Relaxed point defects in MgSiO3 (Pbca)

Each is one defect in a periodic cell, named by the atoms that it adds and removes. Nearby atoms may have rearranged, and its site needn't be the most stable one. Unless it was free, the lattice is the bulk crystal's, which may come from another functional.

Co in place of one Si atom (CoMg32O96Si31, charge -2, atomic moments summing to 2.9 μB), loosely relaxed in r2SCAN:
160
Lattice="-5.1742 0 8.8111 5.1742 0 8.8111 0 18.238 0" pbc="T T T"
Mg 0.724 2.255 1.369
O 0.173 12.457 1.398
Si 0.254 14.078 1.38
O 0.58 17.26 1.663
O 0.892 5.526 1.972
O -0.875 14.631 2.439
O -0.534 8.171 2.701
Si 1.562 17.74 2.946
O 1.577 1.124 2.958
O -0.139 3.334 3.032
Si -0.228 4.937 3.041
Si 1.052 8.634 2.977
O 1.042 10.255 2.996
Mg -0.697 11.382 3.034
O 0.949 16.982 4.198
Mg -1.839 6.853 4.298
O 1.624 7.89 4.262
Mg -0.788 16.05 4.313
O 2.385 3.49 4.351
O -0.193 5.688 4.447
O 0.215 12.513 4.377
O -2.393 14.781 4.424
Mg 1.859 11.376 4.514
O -0.997 1.238 4.614
Mg 0.811 2.11 4.607
O -1.612 10.345 4.556
O 0.126 14.864 5.736
Si -2.834 4.185 5.8
Si 2.338 4.156 5.794
O -2.758 5.806 5.807
O 2.424 5.784 5.825
Mg 0.71 6.841 5.786
O -1.021 7.98 5.815
Si -1.035 9.6 5.839
Si 0.249 13.275 5.777
Mg -3.32 15.999 5.752
Mg 1.832 16.034 5.776
O -1.644 17.126 5.792
Si -1.672 0.529 5.89
O 2.086 1.106 5.876
O -3.323 0.955 5.994
O 0.551 10.066 6.118
O 1.717 12.692 6.342
O 0.879 3.619 6.372
O -3.453 12.703 6.354
O -0.871 12.691 6.849
O 3.477 3.625 6.852
O -1.712 3.666 6.863
O -2.036 10.072 7.101
O 3.136 10.068 7.102
Si -4.214 0.512 7.338
O -1.009 1.031 7.257
O 0.978 16.887 7.316
Co 0.925 0.542 7.396
Si -0.245 4.166 7.438
O -0.152 5.792 7.422
O -3.607 7.981 7.415
O 1.567 7.979 7.418
Si -3.62 9.6 7.382
Si 1.551 9.598 7.383
Si -2.325 13.297 7.411
Si 2.844 13.271 7.407
O -2.437 14.899 7.391
O 2.783 14.864 7.4
Mg -0.724 16.015 7.435
O -4.183 17.117 7.389
Mg -1.877 6.839 7.454
Mg 3.293 6.839 7.458
O -3.619 1.254 8.618
Mg -1.825 2.163 8.679
Mg 3.361 2.202 8.708
O 0.973 10.348 8.663
O -4.194 10.352 8.662
Mg -0.727 11.393 8.703
Mg 4.446 11.378 8.698
O -2.795 5.69 8.803
O 2.397 5.702 8.825
O 2.799 12.525 8.817
O -2.369 12.558 8.825
O 0.174 14.727 8.77
O -4.956 14.778 8.765
Mg 1.792 16.058 8.836
O 1.75 1.265 8.873
O -0.223 3.482 8.871
O 4.969 3.472 8.854
Mg -4.431 6.85 8.93
Mg 0.741 6.844 8.933
Mg -3.366 16.035 8.902
O -0.963 7.892 8.964
O 4.216 7.894 8.966
O -1.638 16.962 9.006
O 3.578 16.969 8.974
Mg 0.751 2.252 10.163
O -2.738 3.333 10.207
Si -2.824 4.937 10.209
Si 2.363 4.971 10.245
Si -1.538 8.638 10.245
Si 3.638 8.637 10.249
O -1.555 10.26 10.216
O 3.625 10.258 10.218
Mg -3.281 11.398 10.172
Mg 1.89 11.388 10.175
O 0.17 12.441 10.236
Si 0.248 14.064 10.202
Si -1.022 17.746 10.244
Si 4.151 17.748 10.233
O -1.028 1.128 10.252
O 4.214 1.128 10.265
O 2.47 3.382 10.293
O -3.122 8.163 10.526
O 2.053 8.173 10.527
O 0.558 17.262 10.508
O 0.892 5.562 10.789
O -3.459 14.63 10.761
O 1.711 14.624 10.753
O -1.697 5.535 11.261
O 3.491 5.57 11.298
O -0.869 14.627 11.275
O -0.535 8.173 11.508
O -2.018 17.264 11.527
O 3.159 17.264 11.507
O 1.6 1.123 11.829
O -0.143 3.348 11.821
Si -0.237 4.949 11.83
Si 1.049 8.639 11.789
O 1.037 10.261 11.816
O -2.415 12.459 11.814
O 2.763 12.454 11.804
Si -2.336 14.081 11.831
Si 2.838 14.077 11.813
Si 1.565 17.745 11.765
Mg -1.854 2.24 11.872
Mg 3.326 2.242 11.876
Mg -0.695 11.393 11.857
O 0.973 16.96 13.02
Mg -1.856 6.835 13.119
O 1.625 7.895 13.071
Mg -0.779 16.043 13.106
O 2.387 3.471 13.193
O -0.209 5.69 13.243
O 0.22 12.549 13.198
O -2.388 14.795 13.248
O -0.879 1.201 13.313
Mg 0.795 2.2 13.331
Mg 1.863 11.39 13.323
O -1.608 10.349 13.369
Si -1.594 0.534 14.589
Mg 0.704 6.852 14.582
O -1.026 7.979 14.623
Si 0.255 13.287 14.611
O 0.154 14.891 14.617
O -1.565 17.126 14.609
Si -1.036 9.599 14.651
O 0.55 10.068 14.931
O 0.883 3.625 15.18
O -0.863 12.678 15.664
O -0.619 0.982 15.909
Si -0.247 4.172 16.239
O -0.158 5.794 16.225
Mg -0.738 16.006 16.241

Co in place of one Si atom (CoMg32O96Si31, atomic moments summing to 4.7 μB), loosely relaxed in r2SCAN:
160
Lattice="-5.1742 0 8.8111 5.1742 0 8.8111 0 18.238 0" pbc="T T T"
Mg 0.726 2.263 1.364
O 0.163 12.459 1.403
Si 0.247 14.073 1.389
O 0.558 17.275 1.693
O 0.882 5.523 1.962
O -0.875 14.645 2.454
O -0.553 8.16 2.706
O 1.57 1.132 2.981
O -0.15 3.334 3.01
Si -0.24 4.947 3.025
Si 1.036 8.631 2.975
O 1.024 10.253 2.997
Mg -0.708 11.38 3.042
Si 1.556 17.746 2.964
O 0.966 16.998 4.241
Mg -1.835 6.875 4.298
O 1.617 7.885 4.256
Mg -0.761 16.007 4.297
O 2.393 3.448 4.384
O -0.204 5.673 4.442
O 0.209 12.556 4.375
O -2.385 14.794 4.429
Mg 0.77 2.219 4.526
Mg 1.843 11.366 4.512
O -0.978 1.239 4.597
O -1.615 10.352 4.56
Mg 1.878 15.961 5.747
Si -1.641 0.5 5.847
Si -2.829 4.181 5.797
Si 2.345 4.163 5.806
O -2.747 5.793 5.809
O 2.427 5.778 5.82
Mg 0.711 6.855 5.775
O -1.018 7.984 5.818
Si -1.032 9.606 5.841
Si 0.246 13.281 5.792
O 0.151 14.892 5.798
Mg -3.309 15.973 5.762
O -1.593 17.111 5.814
O -3.248 0.953 6.042
O 2.077 1.038 5.974
O 0.556 10.079 6.11
O 0.883 3.589 6.368
O -3.463 12.704 6.352
O 1.711 12.708 6.351
O -1.711 3.621 6.865
O 3.47 3.603 6.879
O -0.877 12.707 6.855
O -2.031 10.08 7.109
O 3.142 10.08 7.11
O -0.817 1.008 7.197
Si -4.179 0.492 7.363
Co 0.965 0.533 7.351
Si -0.243 4.166 7.426
O -0.154 5.779 7.418
O -3.605 7.986 7.406
O 1.567 7.984 7.405
Si -3.619 9.608 7.379
Si 1.554 9.606 7.378
Si -2.341 13.279 7.416
Si 2.838 13.276 7.414
O -2.441 14.891 7.403
O 2.755 14.888 7.401
Mg -0.731 15.95 7.449
O 1.018 17.003 7.397
O -4.169 17.106 7.4
Mg -1.874 6.855 7.453
Mg 3.3 6.861 7.454
O -3.579 1.242 8.632
O 1.668 1.254 8.75
Mg -1.835 2.218 8.686
Mg 3.386 2.279 8.708
O -4.202 10.353 8.658
O 0.971 10.351 8.659
Mg -0.746 11.361 8.703
Mg 4.43 11.364 8.703
O -0.19 3.428 8.838
O 4.994 3.467 8.844
O -2.794 5.679 8.792
O 2.387 5.687 8.797
O -2.378 12.556 8.834
O 2.795 12.555 8.833
O -4.974 14.797 8.784
O 0.2 14.769 8.78
Mg -4.421 6.878 8.926
Mg 0.751 6.877 8.924
Mg -3.344 15.998 8.916
Mg 1.847 15.958 8.934
O -0.968 7.885 8.968
O 4.209 7.889 8.969
O -1.615 16.988 8.971
O 3.548 17.005 8.968
O -1.015 1.134 10.229
O 4.164 1.139 10.222
Mg 0.696 2.301 10.233
O -2.733 3.336 10.213
O 2.437 3.35 10.224
Si -2.831 4.949 10.207
Si 2.346 4.963 10.214
Si -1.551 8.63 10.248
Si 3.625 8.633 10.248
O -1.565 10.252 10.221
O 3.612 10.255 10.223
Mg -3.296 11.38 10.172
Mg 1.88 11.378 10.173
O 0.162 12.448 10.222
Si 0.247 14.06 10.203
Si -1.028 17.748 10.241
Si 4.143 17.752 10.242
O -3.14 8.157 10.519
O 2.036 8.161 10.516
O 0.565 17.282 10.501
O 0.88 5.531 10.772
O -3.461 14.642 10.755
O 1.714 14.639 10.753
O -1.708 5.529 11.268
O 3.471 5.53 11.277
O -0.872 14.639 11.265
O -0.551 8.161 11.515
O -2.029 17.273 11.51
O 3.148 17.282 11.514
O 1.579 1.138 11.804
O -0.155 3.349 11.828
Si -0.247 4.962 11.834
Si 1.037 8.633 11.784
O 1.025 10.255 11.809
O -2.424 12.455 11.805
O 2.751 12.458 11.809
Si -2.339 14.068 11.817
Si 2.837 14.071 11.823
Si 1.555 17.752 11.776
Mg -1.869 2.259 11.86
Mg 3.311 2.261 11.865
Mg -0.708 11.378 11.855
O 0.969 16.99 13.044
Mg -1.844 6.871 13.117
O 1.622 7.89 13.064
Mg -0.75 15.989 13.099
O 2.391 3.453 13.192
O -0.208 5.687 13.249
O 0.209 12.56 13.187
O -2.378 14.786 13.237
O -0.913 1.212 13.331
Mg 0.774 2.241 13.34
Mg 1.844 11.367 13.325
O -1.615 10.354 13.372
Si -1.54 0.495 14.609
Mg 0.713 6.867 14.581
O -1.023 7.986 14.628
Si 0.248 13.282 14.606
O 0.156 14.894 14.619
O -1.571 17.106 14.616
Si -1.034 9.608 14.653
O 0.556 10.078 14.922
O 0.88 3.608 15.165
O -0.874 12.701 15.667
O -0.59 0.967 15.916
Si -0.234 4.183 16.232
O -0.156 5.794 16.218
Mg -0.719 15.979 16.256

Mn in place of one Si atom (Mg32MnO96Si31, charge +1, atomic moments summing to 1.9 μB), relaxed in r2SCAN:
160
Lattice="-5.1742 0 8.8111 5.1742 0 8.8111 0 18.238 0" pbc="T T T"
Mg 0.705 2.267 1.36
O 0.155 12.438 1.416
Si 0.247 14.054 1.384
O 0.554 17.269 1.702
O 0.866 5.53 1.947
O -0.877 14.637 2.441
O -0.562 8.161 2.701
O 1.558 1.136 2.997
O -0.168 3.339 2.996
Si -0.256 4.952 3.01
Si 1.028 8.613 2.975
O 1.008 10.247 3.013
Mg -0.757 11.288 2.962
Si 1.551 17.756 2.973
Mg -0.819 16.105 4.197
O 0.956 16.999 4.246
Mg -1.85 6.852 4.303
O 1.615 7.886 4.261
O 0.205 12.601 4.311
O 2.374 3.438 4.382
O -0.211 5.674 4.428
O -2.348 14.784 4.433
Mg 0.736 2.257 4.509
Mg 1.884 11.277 4.525
O -0.969 1.219 4.554
O -1.586 10.389 4.574
Si -1.55 0.491 5.844
Si -2.837 4.158 5.801
Si 2.334 4.156 5.801
O -2.749 5.772 5.817
O 2.421 5.77 5.814
Mg 0.705 6.84 5.768
O -1.018 7.986 5.809
Si -1.022 9.603 5.843
Mn 0.239 13.287 5.802
O 0.158 14.952 5.8
Mg -3.294 15.979 5.769
Mg 1.914 16.038 5.756
O -1.559 17.097 5.819
O 2.04 0.947 6.111
O -3.136 0.951 6.113
O 0.573 10.091 6.095
O 1.791 12.647 6.308
O 0.868 3.582 6.356
O -3.455 12.717 6.365
O -1.718 3.582 6.867
O 3.456 3.58 6.863
O -0.891 12.662 6.943
O -0.549 0.95 7.109
O -2.018 10.077 7.114
O 3.153 10.077 7.101
Si -4.134 0.487 7.381
Si 1.041 0.488 7.378
Si -0.252 4.159 7.42
O -0.166 5.773 7.403
Mg 3.292 6.835 7.446
O -3.603 7.975 7.407
O 1.563 7.98 7.398
Si -3.607 9.593 7.384
Si 1.564 9.597 7.373
Si 2.88 13.29 7.424
O -2.415 14.904 7.421
O 2.739 14.891 7.384
O -4.148 17.097 7.406
O 1.022 17.095 7.399
Mg -1.879 6.845 7.454
Si -2.387 13.298 7.464
Mg -0.738 16.039 7.509
O 0.972 10.353 8.643
O -3.554 1.226 8.665
O 1.619 1.222 8.664
Mg -1.849 2.258 8.712
Mg 3.326 2.259 8.704
O -4.191 10.348 8.661
Mg -0.761 11.318 8.735
Mg 4.427 11.326 8.681
O -0.208 3.439 8.839
O 4.966 3.439 8.835
O -2.793 5.673 8.79
O 2.374 5.67 8.784
O 2.799 12.551 8.826
O -4.961 14.767 8.77
O 0.204 14.792 8.781
Mg -4.434 6.847 8.911
Mg 0.739 6.858 8.918
O -2.386 12.559 8.868
Mg -3.358 16.017 8.947
Mg 1.84 15.993 8.923
O -0.972 7.889 8.967
O 4.204 7.87 8.957
O -1.637 17.014 8.993
O 3.563 16.986 8.962
O -1.026 1.142 10.231
O 4.15 1.133 10.211
Mg 0.706 2.267 10.174
O -2.754 3.34 10.224
O 2.421 3.339 10.22
Si -2.841 4.953 10.21
Si 2.331 4.952 10.205
Si 3.612 8.603 10.235
O -1.572 10.245 10.243
O 3.596 10.232 10.196
Mg -3.305 11.354 10.194
Mg 1.866 11.366 10.161
O 0.157 12.451 10.214
Si 0.243 14.064 10.202
Si 4.143 17.754 10.231
Si -1.555 8.617 10.256
Si -1.039 17.763 10.265
O 2.026 8.144 10.51
O -3.146 8.158 10.522
O 0.549 17.275 10.518
O 0.866 5.529 10.757
O -3.467 14.628 10.76
O 1.708 14.633 10.765
O -1.721 5.529 11.275
O 3.453 5.53 11.268
O -0.881 14.632 11.269
O -0.554 8.151 11.52
O -2.034 17.277 11.531
O 3.147 17.273 11.508
O 1.566 1.134 11.807
O -0.164 3.341 11.809
Si -0.253 4.953 11.823
Si 1.034 8.618 11.781
O 1.032 10.245 11.798
O -2.445 12.449 11.845
O 2.763 12.445 11.808
Si -2.344 14.066 11.831
Si 2.838 14.06 11.82
Si 1.552 17.754 11.781
Mg -1.881 2.27 11.859
Mg 3.293 2.265 11.854
Mg -0.7 11.373 11.856
Mg -1.845 6.854 13.115
O 1.623 7.89 13.069
Mg -0.741 15.998 13.095
O 0.988 16.99 13.058
O 2.384 3.438 13.193
O -0.205 5.674 13.242
O 0.226 12.557 13.184
O -2.395 14.799 13.246
Mg 0.742 2.26 13.321
Mg 1.835 11.337 13.322
O -0.965 1.233 13.367
O -1.579 10.329 13.366
Mg 0.71 6.841 14.579
O -1.016 7.968 14.633
Si 0.261 13.287 14.595
O 0.167 14.897 14.613
O -1.544 17.105 14.623
Si -1.541 0.494 14.651
Si -1.011 9.585 14.655
O 0.572 10.074 14.926
O 0.871 3.58 15.161
O -0.851 12.706 15.668
O -0.547 0.956 15.92
Si -0.251 4.155 16.225
O -0.163 5.767 16.21
Mg -0.701 15.98 16.253

Mn in place of one Si atom (Mg32MnO96Si31, charge -1, atomic moments summing to 3.8 μB), loosely relaxed in r2SCAN:
160
Lattice="-5.1742 0 8.8111 5.1742 0 8.8111 0 18.238 0" pbc="T T T"
Mg 0.721 2.263 1.378
O 0.165 12.457 1.393
Si 0.244 14.073 1.381
O 0.562 17.276 1.662
O 0.892 5.524 1.977
O -0.879 14.637 2.444
O -0.542 8.167 2.705
Si 1.556 17.738 2.946
O 1.569 1.123 2.98
O -0.139 3.333 3.035
Si -0.226 4.943 3.046
Si 1.046 8.63 2.976
O 1.035 10.252 2.991
Mg -0.704 11.374 3.032
O 0.953 16.974 4.2
Mg -1.831 6.864 4.302
O 1.621 7.888 4.26
Mg -0.783 16.025 4.298
O 2.392 3.453 4.395
O 0.212 12.519 4.367
O -2.4 14.786 4.417
O -0.191 5.678 4.458
Mg 1.852 11.365 4.505
Mg 0.807 2.157 4.59
O -1.615 10.346 4.555
O -0.973 1.247 4.655
O 0.128 14.86 5.746
Mg -3.32 15.986 5.748
Mg 1.854 15.978 5.735
Si -2.826 4.182 5.802
Si 2.344 4.159 5.821
O -2.748 5.799 5.812
O 2.426 5.78 5.83
Mg 0.713 6.851 5.785
O -1.019 7.983 5.817
Si -1.034 9.603 5.838
Si 0.243 13.263 5.774
O -1.628 17.111 5.797
Si -1.648 0.507 5.909
O -3.278 0.956 6.034
O 2.106 1.035 5.964
O 0.554 10.071 6.112
O -3.461 12.694 6.344
O 1.712 12.694 6.339
O 0.887 3.602 6.4
O -0.878 12.689 6.845
O -1.702 3.635 6.858
O 3.486 3.624 6.878
O -2.033 10.077 7.103
O 3.139 10.075 7.103
O -0.934 0.965 7.301
O 0.965 16.91 7.272
Si -4.189 0.5 7.364
Mn 0.97 0.497 7.422
Si -0.249 4.177 7.445
O -0.152 5.796 7.416
O -3.603 7.984 7.411
O 1.57 7.981 7.412
Si -3.619 9.604 7.378
Si 1.553 9.602 7.378
Si -2.338 13.276 7.405
Si 2.839 13.267 7.401
O -2.447 14.883 7.39
O 2.767 14.871 7.387
Mg -0.743 15.961 7.421
O -4.172 17.108 7.398
Mg -1.875 6.849 7.456
Mg 3.3 6.852 7.462
O -3.601 1.243 8.644
O 1.654 1.496 8.713
Mg -1.832 2.193 8.693
Mg 3.377 2.3 8.714
O 0.972 10.348 8.658
O -4.199 10.352 8.657
Mg -0.74 11.369 8.698
Mg 4.435 11.367 8.695
O -2.792 5.681 8.802
O 2.397 5.7 8.826
O 2.796 12.539 8.818
O -2.376 12.551 8.824
O 0.188 14.744 8.76
O -4.978 14.794 8.774
Mg 1.804 15.993 8.841
O -0.254 3.511 8.889
O 4.999 3.487 8.859
Mg -4.42 6.867 8.934
Mg 0.747 6.861 8.931
Mg -3.353 16.005 8.906
O -0.964 7.888 8.967
O 4.217 7.893 8.969
O -1.623 16.957 8.992
O 3.533 17.009 8.955
O -1.019 1.132 10.248
O 4.168 1.141 10.233
Mg 0.715 2.331 10.204
O -2.74 3.332 10.228
Si -2.824 4.941 10.214
Si -1.544 8.632 10.248
Si 3.633 8.634 10.25
O -1.561 10.254 10.217
O 3.618 10.257 10.218
Mg -3.291 11.384 10.168
Mg 1.884 11.38 10.169
O 0.164 12.442 10.219
Si 0.248 14.058 10.19
Si -1.027 17.748 10.238
Si 4.141 17.756 10.226
O 2.469 3.389 10.301
Si 2.363 4.986 10.252
O -3.129 8.156 10.523
O 2.047 8.166 10.522
O 0.576 17.288 10.473
O -3.464 14.634 10.748
O 1.709 14.629 10.742
O 0.891 5.559 10.798
O -1.701 5.532 11.274
O 3.493 5.569 11.306
O -0.873 14.633 11.253
O -0.542 8.166 11.512
O -2.024 17.267 11.514
O 3.158 17.275 11.505
O 1.596 1.133 11.804
O -0.149 3.354 11.837
Si -0.239 4.961 11.842
Si 1.045 8.634 11.786
O 1.031 10.257 11.808
Mg -0.702 11.38 11.849
O -2.42 12.453 11.799
O 2.755 12.453 11.8
Si -2.337 14.069 11.81
Si 2.831 14.071 11.81
Si 1.564 17.751 11.758
Mg -1.859 2.249 11.875
Mg 3.327 2.253 11.893
O 0.966 16.972 13.011
Mg -1.851 6.852 13.124
O 1.625 7.892 13.068
Mg -0.762 16.005 13.095
O 2.388 3.46 13.197
O 0.213 12.553 13.183
O -2.38 14.782 13.23
O -0.889 1.2 13.326
Mg 0.789 2.216 13.34
O -0.209 5.69 13.258
Mg 1.852 11.374 13.318
O -1.61 10.35 13.367
Si -1.548 0.499 14.606
Mg 0.712 6.863 14.584
O -1.024 7.982 14.628
Si -1.034 9.603 14.649
Si 0.25 13.28 14.6
O 0.156 14.887 14.612
O -1.548 17.1 14.606
O 0.553 10.071 14.924
O 0.89 3.618 15.181
O -0.869 12.687 15.658
O -0.592 0.969 15.918
Si -0.228 4.189 16.241
O -0.149 5.804 16.226
Mg -0.729 15.992 16.242

Mn in place of one Si atom (Mg32MnO96Si31, charge -3, atomic moments summing to 4.2 μB), loosely relaxed in r2SCAN:
160
Lattice="-5.1742 0 8.8111 5.1742 0 8.8111 0 18.238 0" pbc="T T T"
Mg 0.733 2.26 1.37
O 0.17 12.453 1.395
Si 0.251 14.07 1.379
O 0.585 17.257 1.663
O 0.907 5.511 1.98
O -0.878 14.633 2.437
O -0.549 8.159 2.717
Si 1.565 17.739 2.944
O 1.586 1.123 2.953
O -0.129 3.327 3.039
Si -0.215 4.935 3.048
Si 1.046 8.627 2.974
O 1.041 10.252 2.986
Mg -0.699 11.369 3.036
O 0.951 16.985 4.198
O 2.399 3.484 4.349
Mg -1.817 6.879 4.291
O 1.628 7.879 4.255
Mg -0.783 16.04 4.305
O 0.219 12.518 4.369
O -2.39 14.783 4.421
O -0.186 5.676 4.458
Mg 1.85 11.35 4.521
O -0.993 1.242 4.622
Mg 0.816 2.129 4.582
O -1.606 10.347 4.561
O 0.125 14.866 5.729
Mg -3.315 15.989 5.75
O 2.1 1.11 5.847
Si -2.822 4.191 5.8
Si 2.353 4.161 5.789
O -2.745 5.808 5.804
O 2.438 5.783 5.821
Mg 0.725 6.851 5.785
O -1.007 7.978 5.825
Si -1.017 9.603 5.843
Si 0.245 13.274 5.772
Mg 1.838 16.021 5.775
O -1.647 17.126 5.78
Si -1.693 0.526 5.88
O -3.344 0.946 5.975
O 0.578 10.074 6.101
O 1.711 12.704 6.346
O 0.892 3.615 6.365
O -3.459 12.713 6.359
O -0.877 12.702 6.843
O 3.489 3.622 6.85
O -1.699 3.669 6.863
O -2.009 10.081 7.119
O 3.163 10.076 7.12
Si -4.216 0.51 7.333
O -1.077 1.032 7.264
O 0.986 16.867 7.315
Mn 0.9 0.584 7.425
Si -0.23 4.166 7.436
O -0.136 5.788 7.431
O -3.594 7.981 7.405
O 1.579 7.978 7.409
Si -3.602 9.605 7.379
Si 1.569 9.602 7.38
Si -2.329 13.296 7.414
Si 2.842 13.27 7.409
O -2.435 14.903 7.391
O 2.789 14.867 7.398
Mg -0.715 15.995 7.431
O -4.18 17.117 7.389
Mg -1.862 6.848 7.457
Mg 3.308 6.85 7.46
O -3.626 1.256 8.612
Mg -1.835 2.177 8.684
Mg 3.381 2.204 8.724
O -4.188 10.357 8.656
O 0.979 10.352 8.657
Mg -0.737 11.366 8.695
Mg 4.437 11.353 8.689
O -2.789 5.678 8.797
O 2.408 5.692 8.82
O 2.803 12.534 8.823
O -2.366 12.566 8.832
O 0.179 14.73 8.775
O -4.953 14.782 8.767
Mg 1.801 16.045 8.836
O -0.199 3.449 8.855
O 4.979 3.467 8.853
Mg -4.409 6.877 8.936
Mg 0.765 6.87 8.943
Mg -3.36 16.026 8.902
O 1.814 1.217 8.966
O -0.958 7.88 8.972
O 4.221 7.885 8.972
O -1.634 16.959 9.001
O 3.589 16.967 8.974
O -1.023 1.126 10.249
Mg 0.767 2.252 10.179
O -2.727 3.327 10.204
Si -2.813 4.935 10.207
Si 2.378 4.971 10.243
Si -1.545 8.63 10.249
O -1.557 10.256 10.224
O 3.623 10.255 10.226
Mg -3.284 11.386 10.17
Mg 1.888 11.377 10.172
O 0.168 12.437 10.234
Si 0.247 14.055 10.203
Si -1.019 17.744 10.24
Si 4.156 17.75 10.233
O 4.24 1.128 10.279
O 2.483 3.379 10.297
Si 3.632 8.63 10.251
O -3.137 8.15 10.508
O 2.038 8.159 10.509
O 0.557 17.259 10.514
O 0.907 5.547 10.792
O -3.463 14.631 10.761
O 1.707 14.623 10.758
O -1.68 5.519 11.255
O 3.507 5.558 11.298
O -0.873 14.628 11.273
O -0.551 8.159 11.525
O -2.017 17.264 11.522
O 3.161 17.266 11.503
O 1.607 1.12 11.845
O -0.132 3.341 11.823
Si -0.223 4.946 11.834
Si 1.043 8.632 11.785
O 1.035 10.257 11.807
O 2.762 12.449 11.805
O -2.418 12.455 11.816
Si -2.34 14.072 11.83
Si 2.836 14.067 11.815
Si 1.568 17.744 11.765
Mg -1.842 2.24 11.869
Mg 3.33 2.244 11.877
Mg -0.698 11.381 11.858
O 0.977 16.955 13.018
Mg -1.833 6.863 13.11
O 1.63 7.885 13.063
Mg -0.773 16.03 13.1
O 2.395 3.464 13.198
O 0.224 12.557 13.19
O -2.387 14.8 13.242
O -0.863 1.194 13.303
Mg 0.8 2.208 13.335
O -0.201 5.678 13.25
Mg 1.853 11.362 13.332
O -1.601 10.354 13.375
Si -1.585 0.531 14.576
Mg 0.719 6.863 14.58
O -1.012 7.979 14.632
Si 0.252 13.287 14.606
O 0.156 14.896 14.615
O -1.558 17.126 14.6
Si -1.017 9.604 14.654
O 0.577 10.076 14.913
O 0.897 3.624 15.185
O -0.868 12.686 15.657
O -0.622 0.979 15.905
Si -0.236 4.178 16.241
O -0.146 5.795 16.229
Mg -0.732 15.998 16.239

Mn in place of one Si atom (Mg32MnO96Si31, charge -2, atomic moments summing to 4.6 μB), loosely relaxed in r2SCAN:
160
Lattice="-5.1742 0 8.8111 5.1742 0 8.8111 0 18.238 0" pbc="T T T"
Mg 0.726 2.258 1.368
O 0.173 12.454 1.398
Si 0.256 14.075 1.378
O 0.581 17.255 1.662
O 0.891 5.53 1.975
O -0.874 14.63 2.435
O -0.533 8.171 2.702
Si 1.562 17.74 2.944
O 1.58 1.125 2.951
O -0.14 3.339 3.032
Si -0.229 4.942 3.043
Si 1.053 8.634 2.977
O 1.043 10.255 2.995
Mg -0.696 11.38 3.033
O 0.948 16.984 4.198
O 2.385 3.498 4.344
Mg -1.838 6.857 4.3
O 1.623 7.891 4.263
Mg -0.789 16.052 4.31
O 0.215 12.508 4.374
O -2.393 14.779 4.42
O -0.193 5.691 4.451
Mg 1.86 11.374 4.513
O -1.001 1.244 4.617
Mg 0.808 2.123 4.577
O -1.611 10.343 4.555
O 0.123 14.857 5.729
O 2.093 1.118 5.848
Si -2.833 4.191 5.801
Si 2.34 4.159 5.79
O -2.758 5.812 5.807
O 2.425 5.786 5.824
Mg 0.711 6.844 5.788
O -1.02 7.98 5.817
Si -1.035 9.6 5.84
Si 0.248 13.269 5.774
Mg -3.32 15.995 5.751
Mg 1.833 16.025 5.773
O -1.649 17.128 5.787
Si -1.698 0.53 5.88
O -3.349 0.95 5.976
O 0.552 10.066 6.118
O 1.717 12.687 6.34
O 0.881 3.622 6.368
O -3.452 12.698 6.354
O 3.479 3.628 6.846
O -0.871 12.686 6.847
O -1.711 3.677 6.865
O -2.036 10.072 7.101
O 3.136 10.068 7.103
Si -4.224 0.513 7.333
O -1.076 1.045 7.259
O 0.985 16.859 7.317
Mn 0.897 0.575 7.425
Si -0.242 4.167 7.437
O -0.149 5.793 7.427
O -3.607 7.981 7.416
O 1.567 7.979 7.417
Si -3.62 9.601 7.383
Si 1.551 9.599 7.384
Si -2.325 13.293 7.41
Si 2.845 13.264 7.405
O -2.437 14.896 7.387
O 2.789 14.856 7.398
Mg -0.72 15.999 7.433
O -4.185 17.119 7.388
Mg -1.876 6.841 7.455
Mg 3.294 6.843 7.458
O -3.632 1.26 8.612
Mg -1.841 2.174 8.688
Mg 3.375 2.201 8.728
O 0.973 10.346 8.664
O -4.192 10.35 8.664
Mg -0.726 11.392 8.705
Mg 4.447 11.377 8.698
O -2.795 5.694 8.804
O 2.4 5.708 8.827
O 2.799 12.519 8.815
O -2.368 12.556 8.825
O 0.17 14.714 8.768
O -4.95 14.773 8.762
Mg 1.801 16.042 8.838
O -0.211 3.467 8.863
O 4.968 3.479 8.856
Mg 0.743 6.849 8.935
Mg -4.431 6.853 8.929
Mg -3.366 16.038 8.899
O 1.801 1.227 8.963
O -0.963 7.893 8.965
O 4.217 7.896 8.966
O -1.636 16.958 9.002
O 3.586 16.962 8.976
O -1.029 1.129 10.25
Mg 0.757 2.254 10.18
O -2.737 3.339 10.206
Si -2.825 4.943 10.212
Si 2.364 4.979 10.247
Si -1.538 8.639 10.246
Si 3.639 8.637 10.25
O -1.555 10.26 10.216
O 3.626 10.258 10.219
Mg -3.28 11.397 10.173
Mg 1.891 11.386 10.175
O 0.171 12.436 10.24
Si 0.247 14.058 10.203
Si -1.023 17.746 10.241
Si 4.152 17.749 10.233
O 4.232 1.128 10.277
O 2.472 3.392 10.299
O -3.121 8.162 10.527
O 2.054 8.173 10.528
O 0.552 17.258 10.515
O 1.712 14.621 10.747
O 0.891 5.568 10.789
O -3.459 14.626 10.761
O -1.697 5.54 11.261
O 3.491 5.578 11.301
O -0.867 14.623 11.278
O -0.534 8.174 11.508
O -2.02 17.262 11.524
O 3.157 17.266 11.505
O 1.601 1.123 11.842
O -0.143 3.354 11.822
Si -0.237 4.955 11.831
Si 1.05 8.64 11.789
O 1.038 10.261 11.816
O -2.415 12.455 11.815
O 2.764 12.453 11.802
Si -2.336 14.077 11.831
Si 2.839 14.075 11.809
Si 1.563 17.746 11.766
Mg -1.85 2.24 11.871
Mg 3.323 2.244 11.876
Mg -0.695 11.391 11.858
O 0.975 16.956 13.02
Mg -1.855 6.839 13.121
O 1.625 7.897 13.072
Mg -0.777 16.041 13.102
O 2.386 3.478 13.194
O -0.209 5.693 13.245
O 0.221 12.546 13.198
O -2.386 14.791 13.248
O -0.871 1.199 13.303
Mg 0.795 2.205 13.333
Mg 1.865 11.391 13.323
O -1.607 10.347 13.369
Si -1.592 0.535 14.577
Mg 0.705 6.857 14.583
O -1.025 7.979 14.624
Si 0.256 13.284 14.611
O 0.154 14.888 14.618
O -1.565 17.127 14.601
Si -1.036 9.599 14.652
O 0.549 10.068 14.933
O 0.886 3.63 15.184
O -0.861 12.671 15.663
O -0.629 0.985 15.905
Si -0.248 4.176 16.239
O -0.159 5.797 16.225
Mg -0.737 16.004 16.238
